Relaxed surfaces of Ba7Hf4O17 (C2/c)

Miller indices refer to the conventional cell with roughly a = 49.3 Å, b = 4.2 Å, c = 8.3 Å, beta = 94.7°. A slab's termination, or an adsorbate's site, needn't be the most stable one. Unless it was free, the lattice is the bulk crystal's, which may come from another functional.

A (100) slab (14 Ba, 8 Hf and 34 O atoms), relaxed in r2SCAN+rVV10:
56
Lattice="4.1796 0 0 0 8.3508 0 0 0 37.6664" pbc="T T F"
Ba 3.728 0.146 7.946
Ba 0.452 4.321 7.946
O 1.527 1.762 7.997
O 2.649 2.708 7.997
O 2.652 5.937 7.997
O 1.531 6.883 7.997
O 4.071 0.145 10.501
O 0.109 4.321 10.501
Ba 2.09 2.232 10.638
Ba 2.09 6.408 10.638
O 2.067 0.143 12.601
Hf 4.165 0.144 12.571
O 4.179 2.232 12.599
Hf 0.015 4.32 12.571
O 2.113 4.319 12.601
O 0 6.408 12.599
O 4.158 0.145 14.674
Ba 2.09 2.232 14.693
O 0.022 4.321 14.674
Ba 2.09 6.408 14.693
O 2.086 0.145 16.754
Hf 4.177 0.145 16.751
O 0 2.232 16.754
Hf 0.003 4.32 16.751
O 2.094 4.32 16.754
O 0 6.408 16.754
O 0 0.145 18.833
Ba 2.09 2.232 18.833
O 0 4.32 18.833
Ba 2.09 6.408 18.833
Hf 0.003 0.145 20.916
O 2.094 0.145 20.912
O 0 2.232 20.912
O 2.086 4.32 20.912
Hf 4.177 4.32 20.916
O 0 6.408 20.912
O 0.022 0.144 22.993
Ba 2.09 2.232 22.973
O 4.158 4.319 22.993
Ba 2.09 6.408 22.973
Hf 0.015 0.145 25.095
O 2.113 0.146 25.066
O 4.179 2.232 25.067
O 2.067 4.321 25.066
Hf 4.165 4.32 25.095
O 0 6.408 25.067
Ba 2.09 2.232 27.029
Ba 2.09 6.408 27.029
O 0.109 0.144 27.165
O 4.071 4.319 27.165
Ba 0.452 0.143 29.72
O 2.649 1.757 29.669
O 1.527 2.703 29.67
Ba 3.728 4.319 29.72
O 1.531 5.932 29.669
O 2.652 6.878 29.67

A (001) slab (28 Ba, 16 Hf and 68 O atoms), relaxed in r2SCAN+rVV10 with the first 54 atoms held:
112
Lattice="4.1796 0 0 2.0898 24.6551 0 0 0 31.9271" pbc="T T F"
O 4.18 7.071 12.219
O 1.508 11.725 12.331
Ba 2.09 4.979 12.391
O 4.18 2.926 12.559
Ba 2.09 0.853 12.729
O 2.09 23.436 12.899
O 3.598 14.637 13.128
Ba 4.18 21.382 13.068
O 2.09 19.29 13.24
Ba 4.177 17.338 13.397
Ba 3.772 11.921 13.916
O 4.095 9.323 14.129
O 4.704 14.685 14.078
O 2.072 7.242 14.3
Hf 4.169 7.268 14.298
O 4.163 5.169 14.47
O 2.087 3.096 14.64
Hf 4.178 3.099 14.64
O 4.18 1.024 14.81
Hf 2.092 23.604 14.98
O 4.183 23.607 14.98
O 2.107 21.534 15.151
Hf 2.101 19.435 15.322
O 4.197 19.461 15.32
O 1.566 12.018 15.543
O 2.174 17.38 15.492
Ba 2.498 14.782 15.704
Ba 2.092 9.365 16.223
O 4.179 7.413 16.381
O 2.672 12.066 16.493
Ba 2.09 5.321 16.552
O 4.18 3.267 16.721
Ba 2.09 1.195 16.891
O 2.09 23.777 17.061
Ba 4.18 21.724 17.229
O 4.762 14.978 17.289
O 2.09 19.632 17.401
Ba 4.182 17.68 17.559
Ba 4.588 12.262 18.077
O 3.656 15.026 18.239
O 4.264 9.664 18.29
O 2.107 7.583 18.462
Hf 4.191 7.609 18.46
O 4.196 5.51 18.631
O 2.093 3.437 18.802
Hf 4.182 3.441 18.801
O 4.18 1.365 18.972
Hf 2.088 23.945 19.142
O 4.177 23.948 19.142
O 2.073 21.875 19.312
Hf 2.079 19.777 19.484
O 4.162 19.802 19.482
O 2.614 12.359 19.704
O 2.006 17.722 19.653
Ba 2.104 8.51 7.959
O 4.18 6.616 8.07
O 2.163 10.868 8.139
O 4.179 2.534 8.419
Ba 2.09 4.623 8.387
Ba 2.082 0.538 8.703
O 2.081 23.071 8.756
O 4.876 14.512 8.978
O 2.046 18.949 9.079
Ba 4.156 21.095 9.051
Ba 4.229 11.664 9.244
Ba 4.078 17.089 9.307
O 3.764 14.505 9.846
O 4.218 8.925 9.899
Hf 4.182 6.902 10.113
O 2.096 6.813 10.154
O 4.184 4.789 10.312
Hf 4.178 2.741 10.448
O 2.088 2.713 10.469
O 4.169 0.664 10.651
Hf 2.077 23.26 10.784
O 4.166 23.252 10.807
O 2.049 21.188 10.981
Hf 2.044 19.093 11.122
O 4.133 19.142 11.153
O 1.971 17.03 11.283
O 2.588 11.74 11.379
Ba 1.726 14.368 11.496
Ba 2.054 9.057 11.989
Ba 1.739 15.08 19.986
Ba 2.14 9.766 20.482
O 4.198 7.642 20.555
O 1.506 12.401 20.613
Ba 2.102 5.669 20.75
O 4.185 3.582 20.897
Ba 2.092 1.542 21.103
O 2.09 24.135 21.233
Ba 4.179 22.077 21.437
O 3.64 15.323 21.622
O 2.089 20.073 21.555
Ba 4.199 18.034 21.771
O 4.195 9.864 22.28
Hf 4.204 7.878 22.507
O 2.11 7.839 22.576
O 4.703 15.483 22.601
O 4.193 5.787 22.79
O 2.097 3.735 22.884
Hf 4.187 3.754 22.853
Ba 4.292 12.4 22.877
O 4.185 1.697 23.125
Hf 2.091 24.29 23.191
O 4.182 24.3 23.218
O 2.095 22.256 23.45
Hf 2.097 20.163 23.519
O 2.099 18.145 23.596
O 4.186 20.192 23.585
O 2.208 13.252 23.972
Ba 2.505 15.62 24.074

A (11-2) slab (56 Ba, 32 Hf and 136 O atoms), relaxed in r2SCAN+rVV10 with the first 92 atoms held:
224
Lattice="11.8158 0 0 -2.9029 24.5726 0 0 0 27.6412" pbc="T T F"
Ba 6.191 10.945 12.033
Ba 9.195 13.651 12.078
Ba 2.948 0.012 12.344
O 5.902 0.012 12.344
Ba 8.856 0.012 12.344
O 11.81 0.012 12.344
Hf -0.007 2.095 12.341
Hf 5.903 2.095 12.338
O -0.018 4.171 12.347
Ba 2.948 4.152 12.335
O 5.914 4.171 12.323
Ba 8.856 4.152 12.335
Hf -0.014 6.277 12.338
Hf 5.91 6.277 12.323
Ba 2.945 8.21 12.327
Ba 8.856 8.21 12.323
O 5.962 8.339 12.267
O 3.643 10.909 12.275
O 6.712 13.717 12.303
O 8.966 16.258 12.301
Hf 8.915 18.32 12.349
O 8.919 20.426 12.34
Hf 2.998 22.503 12.349
Hf 8.908 22.503 12.346
O -0.065 8.339 12.387
O 2.189 10.88 12.384
O 5.258 13.688 12.412
O 2.939 16.258 12.42
Ba 0.045 16.388 12.364
Ba 5.956 16.388 12.361
Hf 2.991 18.32 12.365
Ba 0.045 20.445 12.352
O 2.987 20.426 12.364
Ba 5.953 20.445 12.352
Ba -0.294 10.946 12.609
Ba 2.71 13.652 12.654
O 8.81 10.911 13.016
O -0.019 13.719 13.125
O 1.47 2.095 13.816
O 4.426 2.095 13.814
O 7.378 2.095 13.816
O 10.329 2.095 13.819
O 1.47 6.254 13.808
O 4.436 6.254 13.795
O 7.377 6.254 13.808
O 10.319 6.254 13.82
O -1.433 18.349 13.833
O 1.508 18.349 13.846
O 4.474 18.349 13.834
O 7.441 18.349 13.821
O -1.433 22.509 13.825
O 1.518 22.509 13.827
O 4.474 22.509 13.825
O 7.431 22.509 13.823
O 5.963 10.885 14.516
O 8.95 13.692 14.625
Ba 3.234 10.951 14.987
Ba 6.238 13.657 15.032
O 3.005 8.345 15.221
O 0.686 10.916 15.229
O 2.945 0.018 15.298
Ba 5.899 0.018 15.298
O 8.853 0.018 15.298
Ba 11.807 0.018 15.298
Hf 2.947 2.101 15.292
Hf 8.852 2.101 15.295
Ba -0.009 4.158 15.289
O 2.957 4.177 15.277
Ba 5.899 4.158 15.289
O 8.841 4.177 15.301
Hf 2.953 6.283 15.277
Hf 8.845 6.283 15.292
Ba -0.012 8.216 15.281
Ba 5.899 8.216 15.277
O 8.794 8.345 15.34
O -0.768 10.886 15.338
O 3.755 13.723 15.257
O 6.009 16.264 15.255
Ba 2.999 16.394 15.315
Ba 8.904 16.394 15.318
Hf 0.034 18.326 15.318
Hf 5.958 18.326 15.303
O 0.03 20.432 15.318
O 5.962 20.432 15.294
Ba 2.996 20.451 15.306
Ba 8.904 20.451 15.306
Hf 0.041 22.509 15.303
Hf 5.951 22.509 15.3
O 2.301 13.694 15.366
O -0.018 16.264 15.374
Ba 8.565 10.952 15.563
Ba -0.247 13.658 15.608
Ba 8.498 20.109 7.545
O 7.2 18.07 7.931
O 4.364 2.052 8.078
O 7.335 2.072 8.129
O -1.584 18.362 8.103
O 4.566 6.353 8.196
O 7.741 22.429 8.241
O 1.121 2.07 8.294
O 1.221 6.34 8.269
O 0.06 11.001 8.47
O 3.046 13.7 8.638
Ba 5.618 4.056 8.824
O 9.077 7.996 8.856
Ba 9.165 11.009 9.023
O 0.35 20.492 8.963
Ba 5.785 0.337 9.132
O 9.076 4.208 9.113
Ba 0.347 13.683 9.127
Ba 8.884 16.396 9.118
O 0.005 24.283 9.106
O 5.766 20.4 9.195
Ba 0.022 0.108 9.337
Hf 2.832 2.123 9.259
Ba 0.168 4.18 9.27
Hf 2.918 6.288 9.292
Ba 0.126 8.23 9.327
Ba 5.634 8.243 9.344
O 6.636 10.961 9.346
O 9.709 13.725 9.302
O 0.308 16.446 9.322
Hf 8.709 2.095 9.425
O 8.253 13.675 9.422
Hf -0.151 18.411 9.402
O 6.02 24.553 9.391
O 2.903 4.156 9.537
Hf 8.885 6.174 9.529
O 5.18 10.951 9.48
Hf 6.07 18.299 9.483
Hf 6.234 22.486 9.452
Ba 2.68 10.926 9.617
Ba 5.702 13.608 9.573
O 5.646 16.286 9.62
Ba 3.081 20.437 9.636
Hf 0.001 22.407 9.588
O 2.895 8.412 9.655
Ba 2.97 16.276 9.65
O -0.072 11.067 9.949
O 2.941 13.684 10.112
O 10.44 2.101 10.742
O 4.358 22.428 10.72
O 7.402 6.28 10.761
O 10.294 6.273 10.847
O 4.366 18.421 10.782
O 1.588 18.487 10.78
O -1.453 22.441 10.832
O 1.473 22.415 10.84
O 4.46 1.935 10.882
O 7.404 18.293 10.895
O 1.582 1.938 11.044
O 7.511 2.125 10.969
O 1.465 6.27 10.996
O 4.392 6.3 10.986
O -1.312 18.355 10.972
O 7.275 22.492 11.072
O 8.943 10.836 11.55
O 0.108 13.737 11.666
O 5.836 10.866 15.976
O 8.817 13.767 16.092
O 10.485 2.111 16.569
O 4.479 18.334 16.645
O 4.363 22.666 16.597
O 7.256 6.249 16.669
O 10.356 6.31 16.746
O 1.552 18.303 16.655
O -1.566 22.478 16.673
O 4.471 2.189 16.801
O 7.397 2.162 16.81
O 7.466 18.331 16.794
O 1.484 22.669 16.759
O 1.586 2.176 16.921
O 4.357 6.116 16.862
O 1.578 6.183 16.86
O -1.458 18.323 16.88
O 7.319 22.503 16.899
O 3.003 10.919 17.529
O 6.016 13.537 17.692
Ba 2.863 4.167 18.005
O 0.298 8.318 18.021
Ba 2.974 8.327 17.991
Ba 3.264 13.677 18.024
O 3.049 16.192 17.986
Hf 5.943 2.197 18.053
Ba 0.243 10.995 18.068
Hf 8.875 18.429 18.112
O 3.041 20.448 18.104
Hf 11.526 2.118 18.189
Hf 6.095 6.193 18.239
Hf -0.126 6.305 18.158
O 9.507 10.929 18.219
O 0.764 13.652 18.162
Hf 9.051 22.509 18.216
O 11.74 0.051 18.25
O 5.637 8.158 18.32
O 8.051 10.878 18.339
O -0.692 13.642 18.296
Ba 0.31 16.36 18.297
Ba 5.818 16.373 18.314
Hf 3.026 18.315 18.349
Ba 5.922 24.495 18.304
O 0.178 4.204 18.447
Ba 5.776 20.423 18.372
Hf 3.112 22.48 18.382
O 5.939 0.321 18.536
Ba 8.876 8.207 18.523
Ba 5.597 10.92 18.514
O 8.684 20.396 18.528
Ba 0.159 24.267 18.51
Ba 8.595 13.594 18.618
O 5.594 4.111 18.678
O 8.683 16.608 18.785
Ba 0.327 20.548 18.818
O 2.898 10.904 19.003
O 5.884 13.602 19.172
O 4.823 22.534 19.348
O 10.019 2.175 19.4
O 1.378 18.25 19.445
O 4.723 18.263 19.372
O 7.528 6.242 19.538
O -1.391 22.531 19.512
O 1.58 22.552 19.564
O 10.56 6.534 19.71
Ba 9.262 4.495 20.096

A (11-1) slab (42 Ba, 24 Hf and 102 O atoms), relaxed in r2SCAN+rVV10 with the first 64 atoms held:
168
Lattice="9.3384 0 0 -2.7376 24.5916 0 0 0 28.0985" pbc="T T F"
O 3.787 18.579 11.811
O 3.73 6.491 12.239
Ba -0.94 8.448 12.159
Ba 8.399 4.394 12.321
O 3.73 2.335 12.402
Ba 8.399 0.257 12.484
Ba 5.78 11.204 12.623
O 6.362 13.978 12.611
Ba 5.662 20.712 12.647
O 0.992 22.771 12.566
O -0.763 11.172 12.729
O 0.992 18.615 12.729
Ba 5.665 16.658 12.805
O 5.636 8.611 13.015
O 5.605 4.449 13.239
O 0.92 6.529 13.188
Hf 5.602 6.553 13.161
O 5.017 13.97 13.175
O 0.926 2.372 13.339
Hf 5.598 2.375 13.334
O 5.597 0.294 13.418
O -1.808 22.808 13.497
Hf 2.858 22.805 13.501
O -1.802 18.651 13.647
O 2.852 20.73 13.596
O 3.44 11.209 13.66
Hf 2.855 18.626 13.674
O 2.821 16.568 13.82
Ba 2.792 8.522 14.03
O 7.464 6.565 14.106
O -0.119 14.007 14.106
Ba 2.795 4.467 14.189
O 2.095 11.202 14.224
Ba 2.676 13.975 14.212
O 7.464 2.408 14.27
Ba 2.795 0.331 14.351
O 4.726 22.845 14.433
Ba 0.057 20.785 14.514
O 4.726 18.688 14.597
Ba 0.058 16.731 14.677
Hf -0.013 6.628 15.049
O 4.67 6.601 15.024
O -0.044 8.691 15.033
O -0.015 4.524 15.137
O 6.349 11.234 15.051
Hf -0.008 2.448 15.205
O 4.663 2.445 15.2
Ba -0.19 11.306 15.22
O -0.008 0.367 15.285
Ba 6.775 14.02 15.35
O 6.6 20.803 15.433
O 1.923 22.881 15.369
Hf 6.594 22.878 15.365
O 0.236 14.092 15.519
O 6.63 16.636 15.537
O 1.916 18.725 15.546
Hf 6.598 18.699 15.521
Ba 6.528 8.595 15.893
O 1.86 6.638 15.973
O 1.859 2.482 16.137
Ba 6.529 4.541 16.056
Ba 6.529 0.404 16.219
O 4.491 14.125 16.346
O -0.878 22.918 16.3
O 6.181 22.532 8.219
O 6.159 18.43 8.348
O 5.654 6.332 8.716
Ba 1.032 0.069 8.924
O 5.614 2.132 8.927
Ba 1.03 4.383 8.884
O -1.031 13.753 8.922
Ba -1.643 20.566 8.858
Ba 7.495 11.042 8.968
Ba -1.793 16.427 9.079
O 7.733 4.264 9.386
O 2.722 6.246 9.51
O 6.928 13.816 9.458
O 2.63 2.269 9.583
Hf 7.371 6.48 9.566
O 7.392 8.5 9.567
O 7.549 0.093 9.661
Hf 7.35 2.255 9.709
Hf 4.986 22.637 9.734
O 4.435 20.572 9.765
O -0.026 22.7 9.754
O 5.288 11.12 9.881
O 0.072 18.457 9.919
Hf 4.98 18.543 9.884
Ba 4.538 8.266 10.02
Ba 4.586 4.367 10.07
O 4.598 16.54 10.09
Ba 4.554 13.81 10.337
O 1.815 13.887 10.323
O 0.021 2.152 10.432
O -0.013 6.37 10.403
Ba 4.603 0.354 10.469
O 3.991 11.124 10.524
Ba 1.932 20.678 10.88
O 6.533 22.597 10.911
Ba 1.999 16.582 11.013
O 6.556 18.648 11.027
Hf 1.858 6.567 11.25
O -1.023 11.107 11.287
Hf 1.88 2.335 11.43
O 1.762 4.379 11.445
O 6.617 6.359 11.374
O 6.648 2.293 11.54
O 1.869 8.617 11.485
Ba 1.756 11.156 11.496
Ba -0.66 13.866 11.531
O 1.831 0.204 11.554
Hf -0.811 22.732 11.623
O 3.678 22.711 11.568
O 2.186 13.974 11.749
Hf -0.812 18.548 11.728
O -0.815 20.647 11.712
O -0.898 16.476 11.787
Ba 3.914 11.384 16.394
Ba 3.856 20.854 16.42
O 6.739 11.251 16.474
Ba 3.812 16.775 16.556
O -0.917 18.784 16.608
O 3.949 8.793 16.811
O 3.678 4.598 16.945
Hf 3.694 6.63 16.921
O 3.193 14.094 17.04
O 8.452 6.677 17.105
Hf 1.139 22.936 17.144
O 5.527 23.014 17.146
O 3.641 0.376 17.171
Hf 3.659 2.484 17.193
O 8.447 2.588 17.215
O 1.529 11.349 17.348
Hf 1.119 18.786 17.332
O 5.528 18.832 17.272
O 0.81 16.785 17.546
O 0.849 20.891 17.463
Ba 1.052 8.718 17.662
O 5.668 2.627 17.909
O 5.637 6.61 17.865
Ba 0.756 14.092 17.932
Ba 1.168 4.568 17.998
O 0.225 11.321 17.999
O 7.342 13.999 17.987
Ba 1 0.474 18.132
O 2.903 23.061 18.074
O 2.875 18.818 18.268
Ba -1.822 16.841 18.397
Ba -1.836 20.907 18.375
O 2.475 2.591 18.746
Hf 7.354 6.525 18.71
O 2.731 7.08 18.652
Hf 7.332 2.573 18.806
O 4.763 11.403 18.796
Ba 7.344 11.399 19.023
O 4.847 16.729 19.019
Hf 4.882 23.002 19.002
Hf 4.86 18.808 19.116
O 4.771 20.965 19.09
O 7.576 0.659 19.189
Ba 4.973 14.157 19.157
O 7.748 4.585 19.296
O 7.337 8.348 19.39
Ba 4.578 8.833 19.403
O 7.744 14.118 19.415
O 6.732 23.072 19.569
O 6.713 18.824 19.74
O 5.06 11.491 20.241

A (11-3) slab (70 Ba, 40 Hf and 170 O atoms), relaxed in r2SCAN+rVV10 with the first 125 atoms held:
280
Lattice="15.0652 0 0 -2.8565 24.578 0 0 0 29.5218" pbc="T T F"
O 0.5 13.477 12.167
O 1.947 13.503 12.346
Ba 1.193 16.175 12.316
O 8.723 18.133 12.357
Ba 1.19 20.231 12.401
O 8.723 22.291 12.445
O 11.58 1.871 12.533
Ba 1.19 24.37 12.489
Ba 4.047 3.931 12.576
O 11.58 6.03 12.62
Ba 4.426 13.432 12.61
Ba 4.048 7.988 12.659
O 7.165 13.465 12.744
O 4.157 16.034 12.844
Hf 4.096 18.095 12.929
O 11.605 18.12 12.946
O 4.101 20.2 12.97
Hf 4.089 22.276 13.023
O 11.617 22.279 13.025
Hf 6.942 1.862 13.113
O 14.479 1.859 13.11
O 4.087 24.358 13.068
O 6.93 3.938 13.165
O -0.574 6.018 13.19
Hf 6.934 6.043 13.206
O 6.874 8.104 13.291
O 3.865 10.673 13.391
Ba 6.604 10.706 13.525
Ba 6.983 16.15 13.477
O -0.549 18.108 13.515
Ba 6.984 20.207 13.559
O -0.549 22.267 13.603
Ba 6.984 24.346 13.647
O 2.308 1.846 13.691
Ba 9.84 3.907 13.734
O 2.307 6.005 13.779
Ba 9.837 7.963 13.819
O 9.083 10.635 13.79
O 10.531 10.66 13.968
O 6.772 13.465 14.149
O 9.809 16.008 14.096
O 2.362 18.096 14.084
Hf 9.871 18.07 14.1
O 9.866 20.175 14.147
Ba 13.076 10.691 14.231
Ba 9.54 13.398 14.221
O 2.35 22.255 14.18
Hf 9.878 22.251 14.183
O 9.88 24.333 14.226
O 5.202 1.834 14.272
Hf 12.738 1.837 14.269
O 12.751 3.914 14.305
O 0.78 10.624 14.303
O 5.189 5.993 14.367
Hf 12.746 6.019 14.352
O 12.807 8.081 14.356
O 12.086 13.428 14.483
Ba 12.78 16.126 14.632
O -1.531 13.454 14.662
O 5.244 18.084 14.673
Ba -2.288 20.182 14.717
O 8.101 1.822 14.849
O 5.244 22.242 14.761
Ba -2.288 24.321 14.805
Ba 0.568 3.882 14.892
O 8.101 5.981 14.937
Ba 0.947 13.383 14.927
Ba 0.569 7.939 14.975
O 3.686 13.416 15.061
O 0.678 15.985 15.161
Hf 0.617 18.046 15.246
O 8.126 18.071 15.262
O 0.622 20.151 15.287
Hf 0.61 22.227 15.339
O 8.138 22.23 15.342
Hf 3.463 1.813 15.429
O 11 1.81 15.426
O 0.608 24.309 15.384
O 3.451 3.889 15.481
Hf 3.455 5.994 15.522
O 11.012 5.969 15.506
O 3.395 8.055 15.607
O 0.386 10.624 15.707
Ba 3.125 10.657 15.841
Ba 3.504 16.101 15.793
O 11.037 18.059 15.831
Ba 3.505 20.158 15.876
O 11.037 22.218 15.919
O 13.894 1.797 16.007
Ba 3.505 24.297 15.963
Ba 6.361 3.858 16.051
O 13.894 5.956 16.095
Ba 6.358 7.914 16.136
O 5.604 10.586 16.106
O 7.052 10.612 16.285
O 6.331 15.959 16.412
O -1.117 18.047 16.401
Hf 6.392 18.021 16.416
Ba 9.598 10.642 16.547
Ba 6.062 13.349 16.537
O 3.293 13.416 16.465
O 6.387 20.126 16.463
O -1.129 22.206 16.496
Hf 6.4 22.203 16.499
O 6.401 24.284 16.542
O 1.723 1.785 16.588
Hf 9.26 1.788 16.585
O 9.272 3.865 16.621
O 12.366 10.575 16.619
O 1.711 5.944 16.684
Hf 9.267 5.97 16.668
O 9.329 8.032 16.672
O 8.607 13.379 16.8
Ba 9.301 16.077 16.949
O 10.055 13.405 16.978
O 1.765 18.035 16.989
Ba 9.298 20.133 17.034
O 1.765 22.193 17.077
Ba 9.298 24.272 17.121
O 4.622 1.773 17.165
Ba 12.155 3.833 17.209
Ba 12.534 13.334 17.243
O 4.622 5.932 17.253
Ba 12.155 7.89 17.291
O 0.208 13.367 17.377
O 3.132 17.948 8.231
O 2.951 1.969 8.289
Ba 4.45 20.014 8.327
O 3.664 22.412 8.707
O 6.152 18.256 9.081
Ba -1.177 24.416 9.125
Ba 1.426 3.813 9.201
O 4.556 7.789 9.212
O 8.889 1.886 9.345
O 4.876 4.004 9.329
Ba 1.757 8.159 9.317
O 0.997 10.719 9.306
O 2.474 10.773 9.408
O 8.788 6.184 9.463
O 7.743 10.856 9.53
O 1.865 20.241 9.536
O 1.713 24.453 9.546
Hf 4.373 1.918 9.613
Ba 4.993 10.898 9.563
Ba 1.627 13.49 9.575
Hf 1.777 18.107 9.614
Ba 4.571 16.262 9.684
Hf 1.99 22.285 9.688
O 12.166 1.982 9.848
O 4.052 13.461 9.773
O 1.779 16.01 9.803
Hf 4.636 5.938 9.856
O 12.069 6.198 9.919
O 5.482 13.568 10.012
Ba 4.677 24.526 10.108
O 0.28 1.816 10.151
Ba 7.696 3.932 10.173
O 0.244 6.187 10.199
Ba 7.92 13.554 10.287
O 12.012 22.497 10.279
Ba 7.633 8.084 10.363
O 10.648 13.553 10.353
O 7.959 20.323 10.405
O 7.879 16.28 10.486
O 7.626 24.146 10.496
Hf 10.392 1.955 10.63
O -0.052 18.134 10.644
Hf 7.351 18.23 10.587
O 0.013 22.405 10.596
O 2.965 5.872 10.779
Hf 10.311 6.107 10.75
Hf 7.522 22.258 10.918
O 3.027 2.032 11.009
O 10.273 3.983 10.962
O 7.328 10.903 10.957
Ba 13.319 0.119 11.101
Ba 13.064 4.056 11.099
O 10.181 8.218 11.177
Ba 10.082 10.725 11.159
O 2.893 18.13 11.241
O 5.865 1.911 11.264
Ba 13.094 7.927 11.315
O 5.794 6.101 11.401
Ba 10.372 16.12 11.401
Ba 10.603 20.428 11.365
O 2.796 22.379 11.447
O 12.511 10.735 11.537
Hf -1.719 22.314 11.728
O -1.119 10.834 11.757
Ba 12.99 13.377 11.81
O 10.243 13.504 11.773
O 13.085 16.103 11.815
O -1.852 20.157 11.83
O 1.182 3.971 11.95
O 1.486 8.115 11.928
Ba 1.417 10.746 11.894
Hf -1.599 18.114 11.877
O 5.922 18.14 11.923
O 5.858 22.262 11.865
O -1.602 24.393 11.938
Hf 1.11 1.886 11.984
Hf 1.065 6.047 11.997
O 4.29 10.646 11.982
O 8.737 1.732 12.14
O 8.658 6.054 12.231
O 12.274 15.906 17.485
Hf -0.051 1.813 17.578
O 4.584 17.943 17.646
Hf 12.172 17.996 17.592
O 12.176 20.123 17.606
O 4.606 22.212 17.562
O -0.167 8.052 17.724
O 0.044 3.806 17.803
Hf 12.227 22.236 17.783
O -2.776 24.352 17.751
O 7.623 1.745 17.948
Hf 0.002 5.992 17.921
O 7.673 5.836 18.002
Ba -0.309 10.556 18.047
O 12.018 10.495 18.064
Ba -0.096 16.062 18.14
O 7.608 17.961 18.056
Ba -0.17 20.16 18.121
O 7.584 22.365 18.239
Ba -0.037 24.175 18.312
O 10.465 1.879 18.407
O 10.383 5.736 18.512
O 2.101 10.597 18.477
Hf 2.898 18.137 18.569
O 10.42 18.073 18.582
Ba 2.731 7.841 18.702
O 3.545 10.654 18.663
O 13.309 1.865 18.839
O -0.187 13.377 18.815
Hf 3.111 22.133 18.81
Hf 5.47 1.731 18.884
Ba 2.745 4.074 18.853
Hf 5.649 5.946 18.912
O 13.158 5.859 18.935
O 6.145 7.952 18.925
Ba 2.543 13.206 18.871
O 10.504 22.201 18.94
O 2.875 24.208 18.932
Ba 6.033 10.618 18.954
O 8.933 10.552 19.023
O 2.546 20.073 19.01
O 5.949 3.792 19.089
O 5.027 13.409 19.064
O -1.501 22.019 19.231
Ba 8.572 3.744 19.279
O 6.468 13.331 19.254
Ba 6.073 16.048 19.337
O 2.429 16.403 19.27
O -1.742 17.964 19.288
O 1.195 6.023 19.439
Ba 8.722 7.961 19.444
Ba 8.914 13.346 19.559
O 8.838 15.892 19.616
Ba 5.787 23.974 19.625
O 3.776 1.718 19.749
O 11.525 13.148 19.74
Hf 11.727 1.772 19.882
Hf 8.65 22.193 19.88
Hf 11.611 5.699 20.042
O 4.149 6.033 20.043
Hf 8.703 17.983 19.981
O 8.753 20.174 19.951
O 8.659 24.435 20.133
Ba 11.58 19.898 20.34
O 8.518 10.519 20.443
Ba 11.442 15.974 20.37
O 4.25 22.075 20.355
Ba 11.16 10.746 20.492
O 11.252 3.702 20.555
O 11.04 7.431 20.665
O 6.901 17.882 20.826
Ba 5.962 20.236 21.026
O 11.031 13.21 21.144
O 7.196 22.315 21.159
O 10.224 17.939 21.271
